Relaxed crystal structures

Th4Be3C5 (Pmm2), relaxed in vdW-DF3-opt2:
{"group": "Pmm2", "cell": {"a": 3.697, "b": 3.777, "c": 13.346}, "sites": [["Th", "1a", 0, 0, 0], ["Th", "1b", 0, 0.5, 0.4741], ["Th", "1c", 0.5, 0, 0.2695], ["Th", "1d", 0.5, 0.5, 0.8016], ["Be", "1a", 0, 0, 0.6846], ["Be", "1b", 0, 0.5, 0.1629], ["Be", "1c", 0.5, 0, 0.5879], ["C", "1a", 0, 0, 0.8109], ["C", "1b", 0, 0.5, 0.2913], ["C", "1c", 0.5, 0, 0.4614], ["C", "1d", 0.5, 0.5, 0.0938], ["C", "1d", 0.5, 0.5, 0.9843]]}

ThC2 (C2/c), relaxed in vdW-DF3-opt2:
{"group": "C2/c", "cell": {"a": 6.702, "b": 4.239, "c": 6.684, "beta": 103.89}, "sites": [["Th", "4e", 0, 0.2022, 0.25], ["C", "8f", 0.301, 0.1302, 0.0524]]}

ThC2 (I4/mmm), relaxed in vdW-DF3-opt2:
{"group": "I4/mmm", "cell": {"a": 3.78, "c": 6.375}, "sites": [["Th", "2a", 0, 0, 0], ["C", "4e", 0, 0, 0.3958]]}

ThCTe (C2/m), relaxed in vdW-DF3-opt2:
{"group": "C2/m", "cell": {"a": 7.509, "b": 4.093, "c": 10.199, "beta": 91.8}, "sites": [["Th", "4i", 0.639, 0, 0.1493], ["Te", "4i", 0.313, 0, 0.3431], ["C", "4i", 0.9219, 0, 0.0293]]}

BaTh2C6 (C2/m), relaxed in vdW-DF3-opt2:
{"group": "C2/m", "cell": {"a": 7.709, "b": 3.881, "c": 10.327, "beta": 98.53}, "sites": [["Ba", "2c", 0, 0, 0.5], ["Th", "4i", 0.6655, 0, 0.1455], ["C", "4i", 0.9285, 0, 0.0307], ["C", "4i", 0.4, 0, 0.2724], ["C", "4i", 0.2653, 0, 0.3322]]}

Th2IrC2 (I4/mmm), relaxed in vdW-DF3-opt2:
{"group": "I4/mmm", "cell": {"a": 3.768, "c": 12.633}, "sites": [["Ir", "2a", 0, 0, 0], ["Th", "4e", 0, 0, 0.3556], ["C", "4e", 0, 0, 0.1612]]}

Th2OsC2 (I4/mmm), relaxed in vdW-DF3-opt2:
{"group": "I4/mmm", "cell": {"a": 3.788, "c": 12.603}, "sites": [["Os", "2a", 0, 0, 0], ["Th", "4e", 0, 0, 0.3577], ["C", "4e", 0, 0, 0.1581]]}

Th2CTe (R-3m), relaxed in vdW-DF3-opt2:
{"group": "R-3m", "cell": {"a": 3.91, "c": 22.19}, "sites": [["C", "3a", 0, 0, 0], ["Te", "3b", 0, 0, 0.5], ["Th", "6c", 0, 0, 0.2716]]}

Th2CSb (R-3m), relaxed in vdW-DF3-opt2:
{"group": "R-3m", "cell": {"a": 3.952, "c": 21.88}, "sites": [["C", "3a", 0, 0, 0], ["Sb", "3b", 0, 0, 0.5], ["Th", "6c", 0, 0, 0.2686]]}

ThC (Fm-3m), relaxed in vdW-DF3-opt2:
{"group": "Fm-3m", "cell": {"a": 5.326}, "sites": [["Th", "4a", 0, 0, 0], ["C", "4b", 0.5, 0.5, 0.5]]}

ThBeAlC2 (P3m1), relaxed in vdW-DF-cx:
{"group": "P3m1", "cell": {"a": 3.424, "c": 6.176}, "sites": [["Th", "1a", 0, 0, 0], ["C", "1b", "1/3", "2/3", 0.2752], ["C", "1c", "2/3", "1/3", 0.6931], ["Al", "1b", "1/3", "2/3", 0.6015], ["Be", "1c", "2/3", "1/3", 0.3584]]}

ThAl2C2 (P-3m1), relaxed in vdW-DF-cx:
{"group": "P-3m1", "cell": {"a": 3.466, "c": 6.523}, "sites": [["Th", "1a", 0, 0, 0], ["C", "2d", "1/3", "2/3", 0.3011], ["Al", "2d", "1/3", "2/3", 0.6323]]}

ThAl2C2 (P-3m1), relaxed in vdW-DF3-opt2:
{"group": "P-3m1", "cell": {"a": 3.466, "c": 6.541}, "sites": [["Th", "1a", 0, 0, 0], ["C", "2d", "1/3", "2/3", 0.3024], ["Al", "2d", "1/3", "2/3", 0.6319]]}

ThAlSiC2 (P3m1), relaxed in vdW-DF-cx:
{"group": "P3m1", "cell": {"a": 3.456, "c": 6.362}, "sites": [["Th", "1a", 0, 0, 0], ["C", "1b", "1/3", "2/3", 0.311], ["C", "1c", "2/3", "1/3", 0.6769], ["Al", "1b", "1/3", "2/3", 0.6338], ["Si", "1c", "2/3", "1/3", 0.3642]]}

ThAl2C2 (P63/mmc), relaxed in vdW-DF3-opt2:
{"group": "P6_3/mmc", "cell": {"a": 3.505, "c": 12.99}, "sites": [["Th", "2b", 0, 0, 0.25], ["C", "4f", "1/3", "2/3", 0.0987], ["Al", "4f", "1/3", "2/3", 0.9342]]}

ThBeSiC2 (P3m1), relaxed in vdW-DF-cx:
{"group": "P3m1", "cell": {"a": 3.282, "c": 6.283}, "sites": [["Th", "1a", 0, 0, 0], ["C", "1b", "1/3", "2/3", 0.2944], ["C", "1c", "2/3", "1/3", 0.6704], ["Si", "1b", "1/3", "2/3", 0.5948], ["Be", "1c", "2/3", "1/3", 0.3504]]}

ThGa2C2 (P-3m1), relaxed in vdW-DF3-opt2:
{"group": "P-3m1", "cell": {"a": 3.499, "c": 6.656}, "sites": [["Th", "1a", 0, 0, 0], ["C", "2d", "1/3", "2/3", 0.292], ["Ga", "2d", "1/3", "2/3", 0.6402]]}
